Relaxed crystal structures

K2AlHF4 (P4/mmm), relaxed in HSE06:
{"group": "P4/mmm", "cell": {"a": 6.027, "c": 3.547}, "sites": [["K", "2e", 0, 0.5, 0.5], ["Al", "1a", 0, 0, 0], ["H", "1b", 0, 0, 0.5], ["F", "4j", 0.2103, 0.2103, 0]]}

ZnAlSbTe (P3m1), relaxed in HSE06:
{"group": "P3m1", "cell": {"a": 4.363, "c": 21.296}, "sites": [["Zn", "1a", 0, 0, 0], ["Sb", "1a", 0, 0, 0.1237], ["Al", "1b", "1/3", "2/3", 0.1639], ["Sb", "1b", "1/3", "2/3", 0.2908], ["Al", "1c", "2/3", "1/3", 0.3312], ["Sb", "1c", "2/3", "1/3", 0.4581], ["Al", "1a", 0, 0, 0.4981], ["Te", "1a", 0, 0, 0.6234], ["Zn", "1b", "1/3", "2/3", 0.667], ["Te", "1b", "1/3", "2/3", 0.7895], ["Zn", "1c", "2/3", "1/3", 0.8332], ["Te", "1c", "2/3", "1/3", 0.9557]]}
